Relaxed structures from a DFT study of CF3 adsorbed on amorphous HfO2 with 6.7 OH per nm²

They can include metastable forms and reference structures, such as a clean host or a free molecule. Learned potentials proposed many of the starting structures, and made any amorphous part.

A slab (CF3H14Hf28O63, net moment 1 μB), relaxed in r2SCAN+rVV10 with the first 49 atoms held:
109
Lattice="11.0452 0 0 -0.3012 10.8186 0 0 0 30" pbc="T T F"
H 3.936 6.808 5
O 4.146 7.473 5.655
H 0.503 1.544 6.021
H 2.618 3.776 6.006
O 1.034 0.885 6.479
O 1.971 3.436 6.627
H 6.892 8.544 6.691
O 1.544 9.102 6.869
O 9.528 8.735 7.066
Hf 3.057 7.979 7.209
H 4.377 10.627 7.22
O 2.018 6.307 7.3
O 4.565 9.685 7.311
O 6.901 8.257 7.61
Hf -0.088 9.996 7.559
O 10.165 4.413 7.75
Hf 2.333 1.742 7.914
O 4.261 1.958 7.916
Hf 1.026 4.792 7.981
H 6.879 6.044 7.958
O 9.872 0.572 8.287
O 6.962 5.309 8.578
O 7.571 2.533 8.751
Hf 8.725 8.243 8.782
O 1.72 0.124 8.932
Hf 5.617 9.168 9.042
O 1.548 3.061 9.13
Hf 8.717 4.309 9.109
O 3.958 7.954 9.117
Hf 5.618 2.347 9.356
O 9.403 6.454 9.389
O 10.53 9.066 9.431
O 5.564 0.263 9.567
Hf 8.797 1.012 9.78
O 7.66 9.826 9.836
O 0.983 5.385 9.872
O 5.046 4.194 9.951
O 6.887 7.56 9.973
O 9.74 2.813 10.215
Hf 6.206 5.764 10.69
O 1.466 8.172 10.661
Hf 0.733 10.249 10.7
Hf -0.152 6.857 10.828
Hf 0.517 3.438 10.92
O 7.726 4.499 10.956
O 4.279 2.079 11.061
O 6.846 1.814 11.203
Hf 3.387 7.977 11.179
O 5.192 9.052 11.168
O 9.97 0.141 11.259
O 0.97 1.464 11.339
O 4.251 6.123 11.319
O 2.813 10.242 11.536
Hf 5.185 0.33 11.61
O 10.329 5.052 11.627
O 9.353 8.095 11.739
Hf 7.326 8.698 11.735
Hf 4.018 4.04 11.758
O 2.099 3.748 12.147
O 6.719 6.865 12.472
O 6.688 10.472 12.49
Hf 7.498 3.123 12.615
O 5.756 4.157 12.647
O 0.482 9.873 12.766
Hf 10.795 1.056 12.989
O 0.313 6.983 12.961
O 8.869 1.707 13.212
O -0.076 3.147 13.26
O 3.04 8.33 13.336
O 4.478 0.329 13.5
Hf 10.235 5.168 13.602
Hf 10.026 8.577 13.655
Hf 2.363 10.254 13.66
O 8.292 4.674 13.807
O 7.911 8.753 13.807
O 3.317 5.013 13.871
H 5.819 4.769 13.967
Hf 2.136 6.651 14.021
Hf 7.923 0.135 14.139
O 1.573 1.235 14.083
O 6.644 1.873 14.189
Hf 1.886 3.307 14.181
Hf 7.38 6.651 14.375
O 9.62 10.506 14.375
O 3.889 2.779 14.553
O 9.405 6.834 14.601
O 0.836 5.076 14.72
O 5.916 5.229 14.88
O 0.852 8.673 15.079
Hf 5.028 1.294 15.203
O 3.202 10.645 15.672
O 6.287 10.61 15.715
Hf 4.229 4.582 15.845
O 3.241 6.492 15.826
O 6.583 7.659 15.911
H 6.212 9.663 15.96
O 2.313 3.683 16.28
C 0.575 8.89 16.343
H 2.577 10.734 16.398
H 6.019 7.177 16.532
H 1.665 4.296 16.643
H 3.245 7.013 16.632
O 5.154 2.756 16.731
F 10.369 8.498 16.675
F 0.647 10.208 16.688
F 1.417 8.25 17.193
H 5.784 2.844 17.448
O 4.8 5.429 17.571
H 5.19 5.041 18.354

A slab (CF3H14Hf28O63, net moment 1 μB), relaxed in r2SCAN+rVV10 with the first 49 atoms held:
109
Lattice="11.0452 0 0 -0.3012 10.8186 0 0 0 30" pbc="T T F"
H 3.936 6.808 5
O 4.146 7.473 5.655
H 0.503 1.544 6.021
H 2.618 3.776 6.006
O 1.034 0.885 6.479
O 1.971 3.436 6.627
H 6.892 8.544 6.691
O 1.544 9.102 6.869
O 9.528 8.735 7.066
Hf 3.057 7.979 7.209
H 4.377 10.627 7.22
O 2.018 6.307 7.3
O 4.565 9.685 7.311
O 6.901 8.257 7.61
Hf -0.088 9.996 7.559
O 10.165 4.413 7.75
Hf 2.333 1.742 7.914
O 4.261 1.958 7.916
Hf 1.026 4.792 7.981
H 6.879 6.044 7.958
O 9.872 0.572 8.287
O 6.962 5.309 8.578
O 7.571 2.533 8.751
Hf 8.725 8.243 8.782
O 1.72 0.124 8.932
Hf 5.617 9.168 9.042
O 1.548 3.061 9.13
Hf 8.717 4.309 9.109
O 3.958 7.954 9.117
Hf 5.618 2.347 9.356
O 9.403 6.454 9.389
O 10.53 9.066 9.431
O 5.564 0.263 9.567
Hf 8.797 1.012 9.78
O 7.66 9.826 9.836
O 0.983 5.385 9.872
O 5.046 4.194 9.951
O 6.887 7.56 9.973
O 9.74 2.813 10.215
Hf 6.206 5.764 10.69
O 1.466 8.172 10.661
Hf 0.733 10.249 10.7
Hf -0.152 6.857 10.828
Hf 0.517 3.438 10.92
O 7.726 4.499 10.956
O 4.279 2.079 11.061
O 6.846 1.814 11.203
Hf 3.387 7.977 11.179
O 5.192 9.052 11.168
O 9.95 0.166 11.266
O 0.977 1.475 11.337
O 4.175 6.112 11.328
O 2.794 10.175 11.543
Hf 5.155 0.3 11.635
O 10.297 5.039 11.596
Hf 7.382 8.701 11.747
Hf 4.028 4.006 11.77
O 9.403 8.09 11.791
O 2.091 3.871 12.157
O 6.73 6.886 12.467
O 6.691 10.462 12.499
Hf 7.48 3.121 12.605
O 5.777 4.239 12.611
O 0.446 9.901 12.726
O 0.389 6.873 12.916
Hf 10.784 1.061 12.99
O -0.07 3.154 13.221
O 3.023 8.111 13.238
O 8.858 1.73 13.281
O 4.418 0.152 13.524
Hf 10.232 5.151 13.581
O 8.281 4.698 13.797
Hf 10.157 8.589 13.752
O 7.94 8.759 13.838
Hf 2.241 10.079 13.756
H 5.813 4.846 13.933
O 3.222 5.199 14.006
O 1.566 1.223 14.068
O 6.559 1.865 14.106
Hf 7.912 0.124 14.162
Hf 1.865 3.321 14.156
O 3.9 2.851 14.296
Hf 7.415 6.694 14.373
Hf 1.94 6.797 14.37
O 9.63 10.511 14.389
O 9.456 6.831 14.623
O 0.769 5.057 14.799
O 5.899 5.283 14.855
O 0.996 8.613 14.856
Hf 4.92 1.308 15.086
O 6.192 10.646 15.676
O 3.099 10.668 15.704
Hf 4.19 4.661 15.797
O 6.605 7.648 15.936
H 6.091 9.709 15.936
F 9.787 3.491 16.07
C 8.548 3.03 16.162
O 2.346 3.585 16.241
O 2.965 6.447 16.165
F 8.57 1.711 16.372
H 2.491 10.722 16.447
H 6.026 7.139 16.523
O 5.033 2.783 16.611
H 1.676 4.163 16.624
H 3.171 6.909 16.982
F 7.901 3.639 17.136
H 5.405 2.791 17.494
O 4.92 5.517 17.483
H 5.684 5.191 17.962

A slab (CF3H14Hf28O63, net moment 1 μB), relaxed in r2SCAN+rVV10 with the first 49 atoms held:
109
Lattice="11.0452 0 0 -0.3012 10.8186 0 0 0 30" pbc="T T F"
H 3.936 6.808 5
O 4.146 7.473 5.655
H 0.503 1.544 6.021
H 2.618 3.776 6.006
O 1.034 0.885 6.479
O 1.971 3.436 6.627
H 6.892 8.544 6.691
O 1.544 9.102 6.869
O 9.528 8.735 7.066
Hf 3.057 7.979 7.209
H 4.377 10.627 7.22
O 2.018 6.307 7.3
O 4.565 9.685 7.311
O 6.901 8.257 7.61
Hf -0.088 9.996 7.559
O 10.165 4.413 7.75
Hf 2.333 1.742 7.914
O 4.261 1.958 7.916
Hf 1.026 4.792 7.981
H 6.879 6.044 7.958
O 9.872 0.572 8.287
O 6.962 5.309 8.578
O 7.571 2.533 8.751
Hf 8.725 8.243 8.782
O 1.72 0.124 8.932
Hf 5.617 9.168 9.042
O 1.548 3.061 9.13
Hf 8.717 4.309 9.109
O 3.958 7.954 9.117
Hf 5.618 2.347 9.356
O 9.403 6.454 9.389
O 10.53 9.066 9.431
O 5.564 0.263 9.567
Hf 8.797 1.012 9.78
O 7.66 9.826 9.836
O 0.983 5.385 9.872
O 5.046 4.194 9.951
O 6.887 7.56 9.973
O 9.74 2.813 10.215
Hf 6.206 5.764 10.69
O 1.466 8.172 10.661
Hf 0.733 10.249 10.7
Hf -0.152 6.857 10.828
Hf 0.517 3.438 10.92
O 7.726 4.499 10.956
O 4.279 2.079 11.061
O 6.846 1.814 11.203
Hf 3.387 7.977 11.179
O 5.192 9.052 11.168
O 9.959 0.164 11.259
O 0.982 1.479 11.342
O 4.174 6.113 11.329
O 2.795 10.175 11.545
Hf 5.157 0.3 11.636
O 10.297 5.038 11.594
Hf 7.381 8.699 11.748
Hf 4.027 4.004 11.767
O 9.404 8.09 11.79
O 2.089 3.874 12.158
O 6.733 6.884 12.468
O 6.688 10.46 12.499
Hf 7.48 3.121 12.613
O 5.773 4.239 12.61
O 0.45 9.903 12.727
O 0.389 6.873 12.916
Hf 10.787 1.062 12.987
O -0.073 3.155 13.227
O 3.02 8.111 13.241
O 8.858 1.719 13.263
O 4.418 0.158 13.525
Hf 10.225 5.151 13.579
Hf 10.157 8.586 13.748
O 8.282 4.691 13.805
O 7.94 8.76 13.839
Hf 2.245 10.08 13.757
H 5.799 4.857 13.928
O 3.209 5.199 14.013
O 1.562 1.227 14.079
O 6.559 1.861 14.098
Hf 7.909 0.126 14.161
Hf 1.864 3.33 14.157
O 3.9 2.857 14.301
Hf 7.416 6.69 14.377
Hf 1.932 6.8 14.373
O 9.633 10.507 14.387
O 9.457 6.833 14.62
O 0.755 5.055 14.808
O 5.884 5.298 14.848
O 0.992 8.616 14.858
Hf 4.924 1.316 15.087
O 3.102 10.674 15.706
O 6.195 10.659 15.684
Hf 4.187 4.667 15.802
O 6.622 7.644 15.947
H 6.096 9.725 15.953
C 10.116 1.817 16.218
O 2.344 3.585 16.245
O 2.958 6.451 16.169
F 8.828 1.452 16.304
H 2.492 10.731 16.447
F 10.23 3.105 16.492
H 6.037 7.138 16.531
O 5.038 2.795 16.613
H 1.672 4.161 16.628
F 10.858 1.088 17.01
H 3.162 6.915 16.984
H 5.424 2.798 17.489
O 4.912 5.526 17.489
H 5.662 5.2 17.988

A slab (CF3H14Hf28O63, net moment 1 μB), relaxed in r2SCAN+rVV10 with the first 49 atoms held:
109
Lattice="11.0452 0 0 -0.3012 10.8186 0 0 0 30" pbc="T T F"
H 3.936 6.808 5
O 4.146 7.473 5.655
H 0.503 1.544 6.021
H 2.618 3.776 6.006
O 1.034 0.885 6.479
O 1.971 3.436 6.627
H 6.892 8.544 6.691
O 1.544 9.102 6.869
O 9.528 8.735 7.066
Hf 3.057 7.979 7.209
H 4.377 10.627 7.22
O 2.018 6.307 7.3
O 4.565 9.685 7.311
O 6.901 8.257 7.61
Hf -0.088 9.996 7.559
O 10.165 4.413 7.75
Hf 2.333 1.742 7.914
O 4.261 1.958 7.916
Hf 1.026 4.792 7.981
H 6.879 6.044 7.958
O 9.872 0.572 8.287
O 6.962 5.309 8.578
O 7.571 2.533 8.751
Hf 8.725 8.243 8.782
O 1.72 0.124 8.932
Hf 5.617 9.168 9.042
O 1.548 3.061 9.13
Hf 8.717 4.309 9.109
O 3.958 7.954 9.117
Hf 5.618 2.347 9.356
O 9.403 6.454 9.389
O 10.53 9.066 9.431
O 5.564 0.263 9.567
Hf 8.797 1.012 9.78
O 7.66 9.826 9.836
O 0.983 5.385 9.872
O 5.046 4.194 9.951
O 6.887 7.56 9.973
O 9.74 2.813 10.215
Hf 6.206 5.764 10.69
O 1.466 8.172 10.661
Hf 0.733 10.249 10.7
Hf -0.152 6.857 10.828
Hf 0.517 3.438 10.92
O 7.726 4.499 10.956
O 4.279 2.079 11.061
O 6.846 1.814 11.203
Hf 3.387 7.977 11.179
O 5.192 9.052 11.168
O 9.96 0.164 11.261
O 0.98 1.48 11.34
O 4.172 6.113 11.327
O 2.797 10.179 11.549
Hf 5.155 0.3 11.636
O 10.3 5.036 11.597
Hf 7.385 8.697 11.745
Hf 4.025 4.005 11.766
O 9.407 8.091 11.791
O 2.087 3.872 12.162
O 6.735 6.886 12.47
O 6.691 10.458 12.489
Hf 7.479 3.124 12.605
O 5.773 4.246 12.604
O 0.451 9.904 12.729
O 0.391 6.872 12.919
Hf 10.791 1.063 12.991
O -0.071 3.154 13.242
O 3.019 8.111 13.241
O 8.861 1.726 13.252
O 4.433 0.149 13.533
Hf 10.227 5.153 13.583
O 8.279 4.698 13.795
Hf 10.159 8.595 13.753
O 7.945 8.766 13.836
Hf 2.249 10.086 13.761
H 5.796 4.873 13.915
O 3.205 5.201 14.014
Hf 7.916 0.134 14.141
O 1.575 1.226 14.07
O 6.561 1.865 14.082
Hf 1.867 3.329 14.165
O 3.906 2.86 14.299
Hf 7.416 6.702 14.382
Hf 1.933 6.803 14.375
O 9.631 10.522 14.393
O 9.46 6.837 14.622
O 0.753 5.054 14.82
O 5.881 5.312 14.836
O 0.995 8.621 14.86
Hf 4.933 1.327 15.085
O 3.117 10.683 15.71
O 6.25 10.707 15.711
Hf 4.194 4.677 15.802
O 6.62 7.665 15.945
H 6.155 9.778 15.997
O 2.36 3.586 16.247
O 2.963 6.458 16.17
F 8.629 2.755 16.268
C 9.217 3.929 16.401
H 6.039 7.158 16.533
H 2.513 10.741 16.456
O 5.064 2.812 16.604
H 1.684 4.145 16.649
F 8.352 4.846 16.809
H 3.171 6.926 16.982
F 10.239 3.848 17.234
H 5.485 2.821 17.464
O 4.931 5.543 17.479
H 5.691 5.221 17.966

A slab (CF3H14Hf28O63, net moment 1 μB), relaxed in r2SCAN+rVV10 with the first 49 atoms held:
109
Lattice="11.0452 0 0 -0.3012 10.8186 0 0 0 30" pbc="T T F"
H 3.936 6.808 5
O 4.146 7.473 5.655
H 0.503 1.544 6.021
H 2.618 3.776 6.006
O 1.034 0.885 6.479
O 1.971 3.436 6.627
H 6.892 8.544 6.691
O 1.544 9.102 6.869
O 9.528 8.735 7.066
Hf 3.057 7.979 7.209
H 4.377 10.627 7.22
O 2.018 6.307 7.3
O 4.565 9.685 7.311
O 6.901 8.257 7.61
Hf -0.088 9.996 7.559
O 10.165 4.413 7.75
Hf 2.333 1.742 7.914
O 4.261 1.958 7.916
Hf 1.026 4.792 7.981
H 6.879 6.044 7.958
O 9.872 0.572 8.287
O 6.962 5.309 8.578
O 7.571 2.533 8.751
Hf 8.725 8.243 8.782
O 1.72 0.124 8.932
Hf 5.617 9.168 9.042
O 1.548 3.061 9.13
Hf 8.717 4.309 9.109
O 3.958 7.954 9.117
Hf 5.618 2.347 9.356
O 9.403 6.454 9.389
O 10.53 9.066 9.431
O 5.564 0.263 9.567
Hf 8.797 1.012 9.78
O 7.66 9.826 9.836
O 0.983 5.385 9.872
O 5.046 4.194 9.951
O 6.887 7.56 9.973
O 9.74 2.813 10.215
Hf 6.206 5.764 10.69
O 1.466 8.172 10.661
Hf 0.733 10.249 10.7
Hf -0.152 6.857 10.828
Hf 0.517 3.438 10.92
O 7.726 4.499 10.956
O 4.279 2.079 11.061
O 6.846 1.814 11.203
Hf 3.387 7.977 11.179
O 5.192 9.052 11.168
O 9.971 0.181 11.253
O 0.994 1.479 11.35
O 4.169 6.112 11.326
Hf 5.156 0.293 11.632
O 10.33 5.039 11.604
O 2.802 10.182 11.554
Hf 7.396 8.686 11.737
Hf 4.032 4.001 11.765
O 9.415 8.162 11.774
O 2.095 3.884 12.158
O 6.737 6.875 12.421
O 6.698 10.441 12.503
Hf 7.489 3.122 12.599
O 5.786 4.265 12.603
O 0.455 9.91 12.743
O 0.381 6.921 12.927
Hf 10.797 1.061 12.992
O -0.075 3.155 13.23
O 3.024 8.116 13.243
O 8.858 1.708 13.255
O 4.444 0.156 13.536
Hf 10.2 5.204 13.599
H 5.755 5.013 13.847
Hf 10.15 8.56 13.779
Hf 2.249 10.093 13.76
O 8.291 4.611 13.896
O 7.927 8.699 13.879
O 3.21 5.237 14.004
Hf 7.914 0.135 14.142
O 1.581 1.24 14.087
O 6.561 1.868 14.073
Hf 1.841 3.351 14.144
Hf 7.587 6.589 14.238
O 3.912 2.91 14.258
Hf 1.914 6.832 14.382
O 9.613 10.505 14.391
O 0.773 5.074 14.807
O 5.858 5.458 14.769
O 9.577 6.876 14.864
O 1.036 8.648 14.883
Hf 4.914 1.373 15.06
Hf 4.213 4.705 15.717
O 3.142 10.71 15.724
O 6.263 10.816 15.77
O 2.385 3.634 16.232
O 3.023 6.465 16.182
H 6.091 9.97 16.196
O 7.145 7.174 16.397
H 2.521 10.805 16.452
O 5.045 2.865 16.568
H 1.708 4.221 16.588
H 6.431 6.622 16.797
H 3.175 6.982 16.976
H 7.886 7.175 17.021
F 7.82 4.197 17.136
F 5.225 5.49 17.326
H 5.531 2.93 17.392
C 7.545 4.651 18.335
O 7.893 5.677 18.787
F 6.846 3.729 18.968

A slab (CF3H14Hf28O63, net moment 1 μB), relaxed in r2SCAN+rVV10 with the first 49 atoms held:
109
Lattice="11.0452 0 0 -0.3012 10.8186 0 0 0 30" pbc="T T F"
H 3.936 6.808 5
O 4.146 7.473 5.655
H 0.503 1.544 6.021
H 2.618 3.776 6.006
O 1.034 0.885 6.479
O 1.971 3.436 6.627
H 6.892 8.544 6.691
O 1.544 9.102 6.869
O 9.528 8.735 7.066
Hf 3.057 7.979 7.209
H 4.377 10.627 7.22
O 2.018 6.307 7.3
O 4.565 9.685 7.311
O 6.901 8.257 7.61
Hf -0.088 9.996 7.559
O 10.165 4.413 7.75
Hf 2.333 1.742 7.914
O 4.261 1.958 7.916
Hf 1.026 4.792 7.981
H 6.879 6.044 7.958
O 9.872 0.572 8.287
O 6.962 5.309 8.578
O 7.571 2.533 8.751
Hf 8.725 8.243 8.782
O 1.72 0.124 8.932
Hf 5.617 9.168 9.042
O 1.548 3.061 9.13
Hf 8.717 4.309 9.109
O 3.958 7.954 9.117
Hf 5.618 2.347 9.356
O 9.403 6.454 9.389
O 10.53 9.066 9.431
O 5.564 0.263 9.567
Hf 8.797 1.012 9.78
O 7.66 9.826 9.836
O 0.983 5.385 9.872
O 5.046 4.194 9.951
O 6.887 7.56 9.973
O 9.74 2.813 10.215
Hf 6.206 5.764 10.69
O 1.466 8.172 10.661
Hf 0.733 10.249 10.7
Hf -0.152 6.857 10.828
Hf 0.517 3.438 10.92
O 7.726 4.499 10.956
O 4.279 2.079 11.061
O 6.846 1.814 11.203
Hf 3.387 7.977 11.179
O 5.192 9.052 11.168
O 9.957 0.164 11.263
O 0.98 1.477 11.338
O 4.173 6.113 11.328
O 2.797 10.178 11.549
Hf 5.154 0.3 11.635
O 10.298 5.037 11.595
Hf 7.383 8.697 11.744
Hf 4.027 4.005 11.767
O 9.406 8.091 11.79
O 2.089 3.871 12.16
O 6.733 6.885 12.467
O 6.69 10.459 12.488
Hf 7.482 3.125 12.61
O 5.774 4.242 12.608
O 0.451 9.903 12.728
O 0.39 6.871 12.917
Hf 10.79 1.062 12.99
O -0.071 3.154 13.23
O 3.019 8.109 13.24
O 8.86 1.724 13.261
O 4.432 0.15 13.532
Hf 10.225 5.152 13.58
O 8.282 4.698 13.803
Hf 10.157 8.594 13.752
O 7.942 8.763 13.834
Hf 2.248 10.084 13.76
H 5.799 4.864 13.924
O 3.203 5.198 14.012
Hf 7.914 0.128 14.14
O 1.574 1.224 14.069
O 6.564 1.865 14.092
Hf 1.863 3.327 14.162
O 3.905 2.859 14.3
Hf 7.419 6.694 14.376
Hf 1.931 6.8 14.372
O 9.63 10.519 14.393
O 9.46 6.838 14.619
O 0.748 5.049 14.819
O 5.882 5.307 14.843
O 0.995 8.618 14.859
Hf 4.931 1.325 15.086
O 3.117 10.676 15.709
O 6.247 10.701 15.711
Hf 4.188 4.672 15.8
O 6.638 7.646 15.954
H 6.153 9.773 15.999
O 2.353 3.586 16.244
O 2.967 6.459 16.163
H 6.046 7.146 16.536
H 2.515 10.728 16.457
O 5.044 2.803 16.612
H 1.685 4.158 16.641
H 3.15 6.935 16.977
H 5.412 2.803 17.496
O 4.921 5.523 17.492
H 5.687 5.193 17.965
F 2.328 4.99 19.044
F 2.943 7.078 19.219
C 2.835 5.913 19.838
F 3.982 5.533 20.359
